Relaxed point defects in ZnO (Fm-3m)

Each is one defect in a periodic cell, named by the atoms that it adds and removes. Nearby atoms may have rearranged, and its site needn't be the most stable one. Unless it was free, the lattice is the bulk crystal's, which may come from another functional.

One interstitial Au atom (AuO36Zn36, charge +1), loosely relaxed in r2SCAN:
73
Lattice="0 -4.2675 8.5349 8.5349 0 4.2675 -4.2675 8.5349 0" pbc="T T T"
O -2.152 4.29 0.048
O -0.016 -0.015 2.044
Zn 2.18 0.017 2.052
Zn 0 2.132 2.076
O 2.146 2.127 2.091
Zn -2.122 4.343 2.095
O -0.02 4.333 2.078
Zn 2.088 4.258 2.148
O -2.162 6.442 2.134
Zn 0.002 6.418 2.149
O 0.01 8.524 2.145
Zn 0.295 -0.296 3.93
O 0.155 2.339 4.037
O 2.193 0.004 4.23
Zn 4.282 -0.003 4.25
Zn 2.142 2.147 4.233
O 4.268 2.161 4.225
O -2.145 4.327 4.232
O 0.008 6.396 4.247
O 6.383 -0.011 4.27
Zn 6.409 2.065 4.289
Zn 0.013 4.314 4.254
O 2.153 4.301 4.264
Zn 4.199 4.284 4.308
Zn -2.068 6.376 4.273
Zn 2.125 6.41 4.257
O 4.236 6.399 4.283
Au -1.022 1.048 5.377
O 4.215 0.016 6.336
Zn 4.231 2.121 6.324
O 6.368 2.141 6.339
Zn 4.251 6.355 6.328
Zn -0.005 -2.174 6.405
O 2.174 -2.175 6.371
Zn 4.282 -2.09 6.407
Zn 2.173 -0.008 6.394
Zn 6.39 -0.014 6.356
O 2.188 2.153 6.373
Zn -2.134 4.319 6.401
Zn 2.184 4.339 6.379
O 4.285 4.252 6.414
O 0.011 4.356 6.381
O 2.135 6.383 6.367
O 0.214 -0.218 6.614
O -2.344 2.355 6.556
Zn 0.302 2.474 6.706
O 6.186 -0.154 8.335
Zn 6.131 2.402 8.262
Zn 2.101 -2.102 8.501
O 4.227 -2.147 8.54
Zn 6.37 -2.144 8.518
Zn 4.216 -0.002 8.533
Zn -2.15 2.165 8.542
O 4.208 2.164 8.524
O -2.131 4.309 8.547
O 2.093 4.262 8.505
Zn 4.192 4.303 8.545
O 4.242 6.347 8.514
O -0.029 -2.176 8.573
Zn 0.005 0.004 8.572
O 2.172 0.028 8.574
Zn 2.161 2.123 8.605
O -0.007 2.175 8.598
Zn -0.02 4.351 8.583
O 4.203 4.321 10.648
Zn 4.185 -2.18 10.65
O 6.363 -2.197 10.662
O 4.18 0.014 10.678
Zn 4.219 2.144 10.681
O 2.138 2.153 10.677
Zn 2.117 4.251 10.67
Zn 6.067 -0.299 10.956
Zn 4.276 4.251 12.756

One interstitial Au atom (AuO36Zn36, charge -1), loosely relaxed in r2SCAN:
73
Lattice="0 -4.2675 8.5349 8.5349 0 4.2675 -4.2675 8.5349 0" pbc="T T T"
O -0.002 -0.043 2.045
O -0.008 4.358 2.047
Zn 2.179 0.018 2.07
Zn 0.007 2.116 2.095
O 2.184 2.115 2.081
Zn -2.115 4.329 2.11
O -2.147 6.432 2.12
Zn 2.093 4.229 2.176
Zn 0.011 6.417 2.159
O 0.028 8.506 2.16
Zn 0.283 -0.283 3.973
O 0.231 2.395 3.992
O 2.222 -0.031 4.208
Zn 2.159 2.138 4.237
O 4.254 2.145 4.235
O -2.139 4.344 4.215
O 0.02 6.369 4.248
Zn 4.297 -0.012 4.25
O 6.383 -0.022 4.296
Zn 6.418 2.065 4.285
Zn 0.028 4.306 4.272
O 2.188 4.312 4.269
Zn 4.223 4.279 4.317
O 6.374 4.268 4.346
Zn -2.065 6.38 4.281
Zn 2.138 6.396 4.27
O 4.225 6.398 4.318
Au -1.059 1.053 5.335
O 4.178 0.006 6.31
Zn 4.246 2.113 6.336
O 6.351 2.136 6.322
Zn -0.001 -2.167 6.409
O 2.218 -2.219 6.376
Zn 4.308 -2.092 6.438
Zn 2.17 -0.011 6.4
Zn 6.408 -0.029 6.361
O 2.216 2.167 6.4
O 4.285 4.247 6.418
Zn -2.119 4.306 6.406
O 0.044 4.346 6.401
Zn 2.184 4.312 6.391
O 2.135 6.35 6.357
Zn 4.256 6.347 6.354
O -2.392 2.408 6.626
O 0.282 -0.275 6.683
Zn 0.281 2.414 6.672
O 6.118 -0.228 8.272
Zn 6.127 2.401 8.264
O 4.216 -2.184 8.55
Zn 6.376 -2.155 8.533
Zn 2.104 -2.106 8.505
O 4.188 2.182 8.528
Zn -4.23 4.226 8.491
O 2.106 4.279 8.526
O 4.263 6.321 8.504
O -0.022 -2.217 8.619
Zn 0.009 -0.001 8.572
O 2.217 0.023 8.62
Zn 4.224 -0.009 8.553
Zn 2.152 2.118 8.602
Zn -2.136 2.162 8.556
O 0.033 2.195 8.616
O -2.115 4.317 8.581
Zn -0.017 4.327 8.576
Zn 4.205 4.289 8.554
Zn 4.208 -2.179 10.648
O 6.342 -2.216 10.699
O 4.182 -0.002 10.709
Zn 4.229 2.128 10.696
O 2.167 2.152 10.69
Zn 2.119 4.241 10.678
O 4.179 4.356 10.661
Zn 6.11 -0.273 10.947

One interstitial Au atom (AuO36Zn36, atomic moments summing to 0.9 μB), loosely relaxed in r2SCAN:
73
Lattice="0 -4.2675 8.5349 8.5349 0 4.2675 -4.2675 8.5349 0" pbc="T T T"
O -2.158 4.284 0.061
O -0.014 -0.023 2.039
Zn 2.176 0.023 2.057
Zn -0.002 2.128 2.08
O 2.158 2.126 2.082
Zn -2.123 4.342 2.099
O -0.018 4.346 2.061
O -2.16 6.445 2.127
O 0.015 8.518 2.149
Zn 2.087 4.249 2.156
Zn 0.003 6.42 2.152
Zn 0.285 -0.279 3.949
O 0.196 2.364 4.015
O 2.207 -0.009 4.218
Zn 4.287 -0.004 4.247
Zn 2.153 2.145 4.234
O 4.262 2.159 4.223
O -2.146 4.342 4.221
O 0.012 6.387 4.246
O 6.381 -0.013 4.278
Zn 6.41 2.069 4.282
Zn 0.015 4.312 4.26
O 2.165 4.31 4.262
Zn 4.208 4.285 4.31
Zn -2.07 6.384 4.274
Zn 2.128 6.407 4.26
O 4.228 6.401 4.295
Au -1.056 1.051 5.334
O 4.194 0.015 6.32
Zn 4.234 2.122 6.325
O 6.357 2.143 6.324
Zn 4.248 6.356 6.339
Zn -0.006 -2.162 6.402
O 2.188 -2.189 6.371
Zn 4.289 -2.088 6.417
Zn 2.167 -0.003 6.393
Zn 6.395 -0.016 6.354
O 2.197 2.164 6.383
Zn -2.129 4.317 6.399
Zn 2.178 4.327 6.382
O 4.283 4.251 6.415
O 0.023 4.356 6.388
O 2.131 6.371 6.358
O 0.237 -0.23 6.636
O -2.364 2.379 6.592
Zn 0.282 2.445 6.685
O 6.147 -0.194 8.302
Zn 6.121 2.411 8.255
O 4.216 -2.16 8.539
Zn 6.37 -2.151 8.523
Zn 2.099 -2.1 8.499
Zn 4.213 0.001 8.539
Zn -2.145 2.166 8.55
O 4.191 2.177 8.523
O 2.094 4.272 8.512
Zn 4.194 4.301 8.546
O 4.248 6.34 8.508
O -0.028 -2.187 8.588
Zn 0.002 0.006 8.567
O 2.187 0.029 8.589
Zn 2.15 2.126 8.599
O 0.009 2.187 8.606
O -2.128 4.318 8.558
Zn -0.023 4.342 8.575
Zn 4.193 -2.176 10.643
O 6.352 -2.206 10.676
O 4.174 0.01 10.688
Zn 4.222 2.139 10.683
O 2.148 2.155 10.681
Zn 2.116 4.249 10.67
O 4.192 4.34 10.651
Zn 6.084 -0.283 10.947
Zn 4.286 4.244 12.754
